Relaxed surfaces of In4Sc6S13 (C2/m)

Miller indices refer to the conventional cell with roughly a = 12.3 Å, b = 3.7 Å, c = 26.2 Å, beta = 114.8°. A slab's termination, or an adsorbate's site, needn't be the most stable one. Unless it was free, the lattice is the bulk crystal's, which may come from another functional.

A (201) slab (12 In, 39 S and 18 Sc atoms), relaxed in r2SCAN:
69
Lattice="3.7442 0 0 1.8721 29.3211 0 0 0 28.9618" pbc="T T F"
S 1.872 20.649 7.394
S 3.744 2.885 7.773
S 3.744 14.391 7.968
S 3.744 26.037 8.173
S 1.872 8.252 8.544
Sc 3.744 19.375 8.489
Sc 1.872 1.606 8.862
Sc 1.872 13.113 9.007
S 1.872 17.597 8.96
In 1.872 24.734 9.138
S 1.872 29.142 9.318
In 3.744 6.961 9.52
S 3.744 11.36 9.618
In 1.872 22.005 9.556
In 3.744 4.232 9.941
Sc 3.744 16.039 9.889
Sc 3.744 27.593 10.28
Sc 1.872 9.849 10.627
S 3.744 20.701 10.607
S 1.872 14.597 10.942
S 1.872 2.921 10.984
S 1.872 26.152 11.288
S 3.744 8.41 11.651
S 3.744 17.221 12.263
S 3.744 28.791 12.625
S 1.872 11.03 12.979
Sc 1.872 15.765 13.25
S 1.872 22.716 13.206
S 3.744 4.94 13.566
Sc 1.872 27.317 13.593
Sc 3.744 9.564 13.953
S 3.744 14.177 14.115
In 3.744 21.342 14.073
In 1.872 3.571 14.449
In 3.744 18.597 14.513
S 3.744 25.745 14.481
S 1.872 7.992 14.847
In 1.872 0.826 14.888
Sc 1.872 12.605 15.009
S 1.872 17.229 15.395
Sc 1.872 24.173 15.369
Sc 3.744 6.404 15.712
S 1.872 28.774 15.756
S 3.744 11.139 15.983
S 3.744 22.699 16.337
S 1.872 4.948 16.699
S 1.872 13.759 17.311
S 1.872 25.337 17.674
S 3.744 7.571 18.02
S 3.744 19.248 17.977
Sc 3.744 12.32 18.335
S 1.872 1.467 18.355
Sc 3.744 23.897 18.682
In 1.872 17.937 19.02
Sc 1.872 6.13 19.073
S 1.872 10.808 19.344
In 3.744 0.164 19.406
In 1.872 15.208 19.442
S 1.872 22.348 19.644
In 1.872 26.756 19.824
S 3.744 4.572 20.002
Sc 3.744 9.055 19.955
Sc 3.744 20.563 20.1
S 3.744 13.917 20.417
Sc 1.872 2.793 20.472
S 3.744 25.453 20.789
S 1.872 7.778 20.994
S 1.872 19.284 21.189
S 3.744 1.52 21.568

A (001) slab (4 In, 13 S and 6 Sc atoms), relaxed in r2SCAN with the first 14 atoms held:
23
Lattice="3.7442 0 0 -1.8721 6.1294 0 0 0 36.9468" pbc="T T F"
S 0 1.233 12.144
Sc 1.872 2.834 12.849
S 0 4.467 13.622
Sc 1.872 6.092 14.392
S 1.872 1.569 15.094
S 1.872 5.148 16.861
In 1.872 0.509 17.521
In 1.872 2.677 19.279
S 0 4.169 19.938
S 1.872 1.616 21.702
Sc 0 3.22 22.403
S 1.872 4.849 23.179
Sc 1.872 0.348 23.954
S 0 1.952 24.655
S 0 3.432 7.468
Sc 1.872 4.828 8.317
S 1.872 0.474 8.799
Sc 0 2.062 9.624
S 1.872 3.653 10.45
S 0 5.54 26.417
In 0 0.75 27.458
In 0 3.553 28.217
S 1.872 4.752 29.328
